Relaxed structures from a DFT study of ZrCl4 adsorbed on bare θ-TaN(0001), ending in Ta

They can include metastable forms and reference structures, such as a clean host or a free molecule. Learned potentials proposed many of the starting structures, and made any amorphous part.

A slab (Cl4N36Ta48Zr), relaxed in r2SCAN+rVV10 with the first 36 atoms held:
89
Lattice="10.1499 0 0 -5.0749 8.79 0 0 0 30" pbc="T T F"
Ta 0 0 5
Ta 5.075 0 5
Ta 2.537 1.465 5
Ta 7.612 1.465 5
Ta 0 2.93 5
Ta 5.075 2.93 5
Ta -2.537 4.395 5
Ta 2.537 4.395 5
Ta 0 5.86 5
Ta 5.075 5.86 5
Ta -2.537 7.325 5
Ta 2.537 7.325 5
N 3.383 0 6.44
N 8.458 0 6.44
N 0.846 1.465 6.44
N 5.921 1.465 6.44
N -1.692 2.93 6.44
N 3.383 2.93 6.44
N 0.846 4.395 6.44
N 5.921 4.395 6.44
N -1.692 5.86 6.44
N 3.383 5.86 6.44
N -4.229 7.325 6.44
N 0.846 7.325 6.44
Ta 0 0 7.88
Ta 5.075 0 7.88
Ta 2.537 1.465 7.88
Ta 7.612 1.465 7.88
Ta 0 2.93 7.88
Ta 5.075 2.93 7.88
Ta -2.537 4.395 7.88
Ta 2.537 4.395 7.88
Ta 0 5.86 7.88
Ta 5.075 5.86 7.88
Ta -2.537 7.325 7.88
Ta 2.537 7.325 7.88
N 3.382 0.001 9.322
N 0.843 1.463 9.321
N 5.917 1.467 9.322
N -1.692 2.932 9.321
N 3.385 2.929 9.324
N 0.845 4.394 9.326
N 5.92 4.396 9.328
N -1.689 5.857 9.322
N 3.384 5.858 9.327
N 0.848 7.323 9.324
N 5.919 7.323 9.324
N 3.381 8.787 9.324
Ta 5.073 0 10.763
Ta 2.536 1.465 10.764
Ta 7.609 1.466 10.761
Ta -0.002 2.93 10.767
Ta 5.076 2.93 10.776
Ta -2.538 4.397 10.77
Ta 2.536 4.392 10.768
Ta 0.002 5.857 10.771
Ta 5.076 5.861 10.775
Ta -2.537 7.324 10.761
Ta 2.538 7.321 10.776
Ta 5.068 8.789 10.764
N 8.45 0.008 12.18
N 0.836 1.447 12.187
N 5.915 1.461 12.188
N 3.403 2.906 12.185
N 8.451 2.927 12.182
N 0.813 4.388 12.19
N 5.924 4.4 12.207
N -1.683 5.863 12.189
N 3.393 5.861 12.204
N -4.222 7.342 12.182
N 0.855 7.329 12.197
N -1.695 8.788 12.175
Ta 0.011 -0.001 13.641
Ta 5.101 0.009 13.636
Ta 2.528 1.417 13.642
Ta 7.59 1.474 13.623
Ta -2.51 4.406 13.645
Ta 2.533 4.375 13.608
Ta -2.485 7.338 13.628
Ta -0.052 2.858 13.652
Ta 5.028 2.911 13.68
Ta -0.014 5.899 13.657
Ta 5.108 5.896 13.66
Ta 2.533 7.351 13.677
Cl 0.785 4.346 15.498
Cl 5.99 4.333 15.643
Cl 4.244 7.338 15.702
Zr 3.515 4.934 16.088
Cl 3.124 3.378 17.867

A slab (Cl4N36Ta48Zr), relaxed in rev-vdW-DF2 with the first 36 atoms held:
89
Lattice="10.1844 0 0 -5.0922 8.8199 0 0 0 30.102" pbc="T T F"
Ta 0 0 5.017
Ta 5.092 0 5.017
Ta 2.546 1.47 5.017
Ta 7.638 1.47 5.017
Ta 0 2.94 5.017
Ta 5.092 2.94 5.017
Ta -2.546 4.41 5.017
Ta 2.546 4.41 5.017
Ta 0 5.88 5.017
Ta 5.092 5.88 5.017
Ta -2.546 7.35 5.017
Ta 2.546 7.35 5.017
N 3.394 0 6.462
N 8.487 0 6.462
N 0.849 1.47 6.462
N 5.941 1.47 6.462
N -1.698 2.94 6.462
N 3.395 2.94 6.462
N 0.849 4.41 6.462
N 5.941 4.41 6.462
N -1.698 5.88 6.462
N 3.394 5.88 6.462
N -4.243 7.35 6.462
N 0.849 7.35 6.462
Ta 0 0 7.907
Ta 5.092 0 7.907
Ta 2.546 1.47 7.907
Ta 7.638 1.47 7.907
Ta 0 2.94 7.907
Ta 5.092 2.94 7.907
Ta -2.546 4.41 7.907
Ta 2.546 4.41 7.907
Ta 0 5.88 7.907
Ta 5.092 5.88 7.907
Ta -2.546 7.35 7.907
Ta 2.546 7.35 7.907
N 3.394 0.002 9.354
N 0.846 1.469 9.353
N 5.938 1.472 9.354
N -1.697 2.942 9.353
N 3.397 2.94 9.356
N 0.848 4.409 9.358
N 5.94 4.411 9.359
N -1.695 5.878 9.353
N 3.396 5.878 9.359
N 0.852 7.348 9.356
N 5.94 7.348 9.356
N 3.392 8.818 9.356
Ta 5.091 0 10.8
Ta 2.544 1.471 10.802
Ta 7.634 1.471 10.798
Ta -0.002 2.94 10.803
Ta 5.093 2.94 10.811
Ta -2.546 4.412 10.804
Ta 2.545 4.407 10.806
Ta 0.003 5.878 10.807
Ta 5.094 5.881 10.809
Ta -2.546 7.349 10.798
Ta 2.547 7.346 10.813
Ta 5.086 8.819 10.8
N 3.393 0 12.217
N 8.48 0.007 12.223
N 0.838 1.453 12.229
N 5.935 1.467 12.229
N 3.416 2.917 12.228
N 8.479 2.938 12.222
N 0.815 4.404 12.23
N 5.944 4.416 12.241
N -1.689 5.883 12.229
N 3.407 5.879 12.248
N -4.236 7.368 12.224
N 0.859 7.353 12.239
Ta 0.012 0.004 13.683
Ta 5.118 0.009 13.68
Ta 2.54 1.424 13.688
Ta 7.618 1.477 13.667
Ta -0.055 2.87 13.693
Ta 5.047 2.926 13.721
Ta -2.523 4.421 13.686
Ta 2.54 4.389 13.659
Ta -0.018 5.918 13.697
Ta 5.129 5.907 13.698
Ta -2.496 7.365 13.672
Ta 2.539 7.37 13.721
Cl 0.773 4.366 15.54
Cl 6.024 4.354 15.701
Cl 4.275 7.371 15.744
Zr 3.561 4.95 16.139
Cl 3.095 3.38 17.892

A slab (Cl4N36Ta48Zr), relaxed in vdW-DF2 with the first 36 atoms held:
89
Lattice="10.427 0 0 -5.2135 9.03 0 0 0 30.819" pbc="T T F"
Ta 0 0 5.137
Ta 5.214 0 5.137
Ta 2.606 1.505 5.137
Ta 7.82 1.505 5.137
Ta 0 3.01 5.137
Ta 5.214 3.01 5.137
Ta -2.606 4.515 5.137
Ta 2.606 4.515 5.137
Ta 0 6.02 5.137
Ta 5.213 6.02 5.137
Ta -2.606 7.525 5.137
Ta 2.606 7.525 5.137
N 3.475 0 6.616
N 8.689 0 6.616
N 0.869 1.505 6.616
N 6.083 1.505 6.616
N -1.738 3.01 6.616
N 3.475 3.01 6.616
N 0.869 4.515 6.616
N 6.083 4.515 6.616
N -1.738 6.02 6.616
N 3.475 6.02 6.616
N -4.345 7.525 6.616
N 0.869 7.525 6.616
Ta 0 0 8.095
Ta 5.214 0 8.095
Ta 2.606 1.505 8.095
Ta 7.82 1.505 8.095
Ta 0 3.01 8.095
Ta 5.214 3.01 8.095
Ta -2.606 4.515 8.095
Ta 2.606 4.515 8.095
Ta 0 6.02 8.095
Ta 5.213 6.02 8.095
Ta -2.606 7.525 8.095
Ta 2.606 7.525 8.095
N 3.474 0.002 9.577
N 0.867 1.504 9.576
N 6.079 1.507 9.577
N -1.738 3.012 9.575
N 3.477 3.01 9.58
N 0.87 4.514 9.582
N 6.082 4.516 9.582
N -1.735 6.017 9.575
N 3.476 6.018 9.583
N 0.872 7.522 9.578
N 6.08 7.523 9.577
N 3.473 9.027 9.578
Ta 5.211 0 11.056
Ta 2.605 1.507 11.061
Ta 7.816 1.506 11.054
Ta 0 3.011 11.064
Ta 5.215 3.011 11.071
Ta -2.606 4.517 11.061
Ta 2.606 4.513 11.07
Ta 0.005 6.016 11.065
Ta 5.214 6.021 11.068
Ta -2.607 7.525 11.053
Ta 2.608 7.519 11.072
Ta 5.204 9.028 11.056
N 3.47 0 12.498
N 8.677 0.005 12.503
N 0.852 1.483 12.515
N 6.076 1.499 12.511
N 3.503 2.992 12.522
N 8.684 3.007 12.506
N 0.841 4.509 12.524
N 6.089 4.527 12.525
N -1.728 6.024 12.511
N 3.491 6.016 12.539
N -4.341 7.54 12.505
N 0.88 7.526 12.525
Ta 0.022 0.015 14.011
Ta 5.241 0.007 14.008
Ta 2.601 1.45 14.02
Ta 7.803 1.504 13.992
Ta -0.068 2.928 14.029
Ta -2.585 4.524 14.016
Ta 2.608 4.489 14.015
Ta -0.034 6.073 14.027
Ta 5.255 6.058 14.035
Ta -2.562 7.539 13.996
Ta 5.17 2.98 14.057
Ta 2.588 7.551 14.057
Cl 0.716 4.486 15.945
Cl 6.219 4.402 16.183
Cl 4.334 7.455 16.263
Zr 3.704 4.943 16.567
Cl 3.046 3.393 18.324

A slab (Cl4N36Ta48Zr), relaxed in rev-vdW-DF2 with the first 36 atoms held:
89
Lattice="10.1844 0 0 -5.0922 8.8199 0 0 0 30.102" pbc="T T F"
Ta 0 0 5.017
Ta 5.092 0 5.017
Ta 2.546 1.47 5.017
Ta 7.638 1.47 5.017
Ta 0 2.94 5.017
Ta 5.092 2.94 5.017
Ta -2.546 4.41 5.017
Ta 2.546 4.41 5.017
Ta 0 5.88 5.017
Ta 5.092 5.88 5.017
Ta -2.546 7.35 5.017
Ta 2.546 7.35 5.017
N 3.394 0 6.462
N 8.487 0 6.462
N 0.849 1.47 6.462
N 5.941 1.47 6.462
N -1.698 2.94 6.462
N 3.395 2.94 6.462
N 0.849 4.41 6.462
N 5.941 4.41 6.462
N -1.698 5.88 6.462
N 3.394 5.88 6.462
N -4.243 7.35 6.462
N 0.849 7.35 6.462
Ta 0 0 7.907
Ta 5.092 0 7.907
Ta 2.546 1.47 7.907
Ta 7.638 1.47 7.907
Ta 0 2.94 7.907
Ta 5.092 2.94 7.907
Ta -2.546 4.41 7.907
Ta 2.546 4.41 7.907
Ta 0 5.88 7.907
Ta 5.092 5.88 7.907
Ta -2.546 7.35 7.907
Ta 2.546 7.35 7.907
N 3.394 0.002 9.355
N 8.485 -0.001 9.356
N 0.851 1.47 9.355
N 5.94 1.469 9.353
N 3.393 2.938 9.356
N 8.485 2.94 9.353
N 0.848 4.409 9.353
N 5.939 4.414 9.357
N -1.697 5.878 9.356
N 3.399 5.881 9.357
N 0.849 7.348 9.353
N 5.94 7.349 9.357
Ta 10.181 0.002 10.801
Ta 2.548 1.473 10.812
Ta 7.634 1.469 10.8
Ta 0 2.937 10.801
Ta 5.09 2.942 10.801
Ta 2.549 4.409 10.801
Ta 7.635 4.41 10.805
Ta 0.001 5.875 10.8
Ta 5.095 5.885 10.82
Ta -2.543 7.348 10.801
Ta 2.548 7.346 10.805
Ta -0.003 8.819 10.801
N 3.392 0.024 12.23
N 0.871 1.479 12.23
N 5.932 1.473 12.217
N 3.395 2.94 12.239
N 8.485 2.938 12.219
N 0.856 4.404 12.217
N 5.93 4.414 12.237
N -1.681 5.849 12.228
N 3.404 5.873 12.237
N 0.848 7.347 12.219
N -4.243 7.35 12.247
N 3.36 8.819 12.228
Ta -0.005 0.016 13.642
Ta -2.53 7.354 13.642
Ta 5.097 0.006 13.67
Ta 7.603 1.524 13.69
Ta 0.003 2.947 13.67
Ta 5.087 2.943 13.673
Ta 2.552 4.407 13.673
Ta 7.623 4.35 13.684
Ta 0.064 5.877 13.69
Ta 2.502 7.307 13.684
Ta 2.541 1.461 13.782
Ta 5.081 5.86 13.796
Cl 8.421 0.009 15.52
Cl -1.656 5.828 15.519
Zr -3.739 8.226 15.999
Cl 2.574 1.521 16.42
Cl 5.197 6.062 16.376

A slab (Cl4N36Ta48Zr), relaxed in vdW-DF2 with the first 36 atoms held:
89
Lattice="10.427 0 0 -5.2135 9.03 0 0 0 30.819" pbc="T T F"
Ta 0 0 5.137
Ta 5.214 0 5.137
Ta 2.606 1.505 5.137
Ta 7.82 1.505 5.137
Ta 0 3.01 5.137
Ta 5.214 3.01 5.137
Ta -2.606 4.515 5.137
Ta 2.606 4.515 5.137
Ta 0 6.02 5.137
Ta 5.213 6.02 5.137
Ta -2.606 7.525 5.137
Ta 2.606 7.525 5.137
N 3.475 0 6.616
N 8.689 0 6.616
N 0.869 1.505 6.616
N 6.083 1.505 6.616
N -1.738 3.01 6.616
N 3.475 3.01 6.616
N 0.869 4.515 6.616
N 6.083 4.515 6.616
N -1.738 6.02 6.616
N 3.475 6.02 6.616
N -4.345 7.525 6.616
N 0.869 7.525 6.616
Ta 0 0 8.095
Ta 5.214 0 8.095
Ta 2.606 1.505 8.095
Ta 7.82 1.505 8.095
Ta 0 3.01 8.095
Ta 5.214 3.01 8.095
Ta -2.606 4.515 8.095
Ta 2.606 4.515 8.095
Ta 0 6.02 8.095
Ta 5.213 6.02 8.095
Ta -2.606 7.525 8.095
Ta 2.606 7.525 8.095
N 3.474 0.001 9.578
N 8.688 -0.001 9.579
N 0.871 1.505 9.578
N 6.082 1.503 9.575
N 3.474 3.008 9.579
N 8.687 3.01 9.575
N 0.868 4.513 9.575
N 6.081 4.52 9.58
N -1.738 6.018 9.579
N 3.481 6.021 9.58
N 0.87 7.523 9.575
N 6.082 7.524 9.582
Ta 10.424 0.002 11.062
Ta 2.608 1.507 11.071
Ta 7.816 1.502 11.058
Ta -0.001 3.007 11.057
Ta 5.211 3.013 11.057
Ta 2.61 4.514 11.057
Ta 7.816 4.517 11.063
Ta 0 6.015 11.058
Ta 5.218 6.027 11.082
Ta -2.604 7.524 11.062
Ta 2.611 7.522 11.063
Ta -0.002 9.028 11.057
N 3.471 0.023 12.516
N 8.656 -0.001 12.518
N 0.891 1.512 12.516
N 6.074 1.509 12.498
N 3.476 3.01 12.521
N 8.678 3.008 12.501
N 0.876 4.51 12.498
N 6.073 4.519 12.523
N -1.722 5.991 12.518
N 3.484 6.013 12.523
N -4.34 7.534 12.54
N 0.873 7.514 12.501
Ta -0.001 0.017 13.984
Ta 5.215 0.009 13.994
Ta 7.776 1.572 14.022
Ta 0.007 3.016 13.994
Ta 5.206 3.015 13.998
Ta 7.802 4.441 14.017
Ta 2.615 4.511 13.998
Ta 0.08 6.015 14.022
Ta -2.592 7.534 13.984
Ta 2.552 7.472 14.017
Ta 2.607 1.505 14.119
Ta 5.196 5.989 14.142
Cl 8.572 0.019 15.927
Cl -1.663 5.928 15.927
Zr -3.83 8.418 16.399
Cl 5.328 6.219 16.822
Cl 2.618 1.526 16.888
